Relaxed surfaces of Zr2InN (P63/mmc)

Miller indices refer to the conventional cell with roughly a = 3.3 Å, c = 14.9 Å. A slab's termination, or an adsorbate's site, needn't be the most stable one. Unless it was free, the lattice is the bulk crystal's, which may come from another functional.

A (10-10) slab (8 In, 8 N and 16 Zr atoms), relaxed in r2SCAN:
32
Lattice="3.2895 0 0 0 14.9151 0 0 0 27.3449" pbc="T T F"
In 1.645 3.729 7.613
Zr 0 1.257 8.618
Zr 0 6.201 8.618
N 1.645 7.472 9.357
N 1.645 14.901 9.357
In 0 3.729 10.399
Zr 0 8.629 10.367
Zr 0 13.743 10.367
In 1.645 11.186 11.133
Zr 1.645 1.29 11.336
Zr 1.645 6.168 11.336
N 0 7.463 12.257
N 0 14.91 12.257
Zr 1.645 8.703 13.211
Zr 1.645 13.67 13.211
In 1.645 3.729 13.294
Zr 0 1.246 14.133
Zr 0 6.212 14.133
In 0 11.186 14.051
N 1.645 0.005 15.088
N 1.645 7.452 15.088
Zr 0 8.747 16.009
Zr 0 13.625 16.009
In 0 3.729 16.212
In 1.645 11.186 16.946
Zr 1.645 1.172 16.978
Zr 1.645 6.286 16.978
N 0 0.014 17.987
N 0 7.443 17.987
Zr 1.645 8.714 18.727
Zr 1.645 13.658 18.727
In 0 11.186 19.732

A (0001) slab (2 In, 2 N and 4 Zr atoms), relaxed in r2SCAN with the first 3 atoms held:
8
Lattice="3.2895 0 0 -1.6448 2.8488 0 0 0 27.438" pbc="T T F"
In 1.645 0.95 12.48
Zr 0 1.899 14.958
N 0 0 16.209
Zr 1.645 0.95 7.535
N 0 0 8.771
Zr 0 1.899 9.993
Zr 1.645 0.95 17.474
In 0 1.899 19.978

A (10-11) slab (16 In, 16 N and 32 Zr atoms), relaxed in r2SCAN:
64
Lattice="3.2895 0 0 0 30.3695 0 0 0 26.1929" pbc="T T F"
In 1.645 3.319 7.819
N 0 7.471 7.797
In 0 18.619 7.861
Zr 0 0.749 8.351
Zr 1.645 16.045 8.386
Zr 1.645 8.364 8.62
Zr 0 23.511 8.774
N 0 14.664 8.867
N 1.645 29.74 8.856
Zr 0 5.776 8.971
Zr 1.645 20.97 9.189
Zr 1.645 13.342 9.64
Zr 0 28.435 9.643
In 0 10.722 9.921
In 1.645 25.814 10.006
N 1.645 6.773 10.179
N 0 21.985 10.361
In 0 2.952 10.53
In 1.645 18.187 10.614
Zr 1.645 0.351 11.007
Zr 0 15.583 11.053
Zr 0 7.807 11.432
Zr 1.645 23.011 11.513
N 1.645 14.124 11.71
N 0 29.267 11.695
Zr 1.645 5.197 11.854
Zr 0 20.413 11.974
Zr 0 12.709 12.405
Zr 1.645 27.885 12.439
In 1.645 10.086 12.722
In 0 25.276 12.834
N 0 6.223 13.028
N 1.645 21.475 13.165
In 1.645 2.421 13.359
In 0 17.611 13.47
Zr 1.645 14.988 13.788
Zr 0 30.182 13.754
Zr 1.645 7.284 14.219
Zr 0 22.5 14.339
N 0 13.573 14.483
N 1.645 28.8 14.498
Zr 0 4.686 14.68
Zr 1.645 19.891 14.761
Zr 1.645 12.115 15.14
Zr 0 27.346 15.186
In 0 9.51 15.579
In 1.645 24.745 15.663
N 1.645 5.712 15.832
N 0 20.925 16.014
In 0 1.883 16.187
In 1.645 16.975 16.272
Zr 1.645 29.631 16.55
Zr 0 14.355 16.553
Zr 0 6.728 17.004
Zr 1.645 21.921 17.222
N 1.645 13.034 17.326
N 0 28.327 17.337
Zr 1.645 4.186 17.419
Zr 0 19.333 17.573
Zr 0 11.652 17.807
Zr 1.645 26.948 17.842
In 1.645 9.078 18.332
N 1.645 20.226 18.396
In 0 24.378 18.374

A (20-21) slab (16 In, 16 N and 32 Zr atoms), relaxed in r2SCAN with the first 28 atoms held:
64
Lattice="3.2895 0 0 1.6448 29.966 0 0 0 28.2351" pbc="T T F"
Zr 1.645 20.574 11.754
In 1.645 3.08 11.991
N 3.29 14.306 12.109
In 1.645 25.532 12.227
Zr 1.645 8.038 12.465
Zr 3.29 0.524 12.701
N 3.29 21.73 12.818
Zr 1.645 12.97 12.936
Zr 3.29 5.456 13.172
In 1.645 17.928 13.409
N 3.29 29.153 13.527
In 3.29 10.413 13.645
Zr 1.645 22.885 13.882
Zr 3.29 15.371 14.119
N 1.645 6.611 14.236
Zr 1.645 27.817 14.353
Zr 3.29 20.303 14.59
In 3.29 2.809 14.827
N 1.645 14.035 14.945
In 3.29 25.261 15.063
Zr 3.29 7.767 15.3
Zr 1.645 0.253 15.537
N 1.645 21.459 15.654
Zr 3.29 12.699 15.771
Zr 1.645 5.185 16.008
In 3.29 17.657 16.245
N 1.645 28.883 16.363
In 1.645 10.143 16.481
Zr 3.29 6.011 7.776
In 1.645 18.484 7.836
N 1.645 7.211 8.53
Zr 3.29 15.912 8.603
In 3.29 3.186 9.083
Zr 3.29 20.869 9.065
N 1.645 14.574 9.216
Zr 3.29 8.26 9.643
N 1.645 22.07 9.925
Zr 1.645 0.731 10.008
Zr 3.29 13.325 10.112
Zr 1.645 5.686 10.339
In 3.29 18.216 10.584
N 1.645 29.354 10.632
In 1.645 10.716 10.672
Zr 3.29 23.11 11.057
Zr 1.645 15.675 11.315
N 3.29 6.892 11.41
Zr 3.29 28.125 11.536
Zr 3.29 22.643 16.695
Zr 1.645 15.053 16.938
N 3.29 6.31 17.098
Zr 3.29 27.519 17.165
Zr 1.645 20.09 17.409
In 1.645 2.523 17.682
N 3.29 13.813 17.853
In 1.645 24.985 17.889
Zr 1.645 7.469 17.989
Zr 1.645 29.857 18.352
Zr 1.645 12.467 18.464
N 3.29 21.138 18.531
In 3.29 9.872 19.218
N 3.29 28.619 19.275
Zr 1.645 22.337 19.394
Zr 1.645 27.28 19.878
In 3.29 24.709 20.641
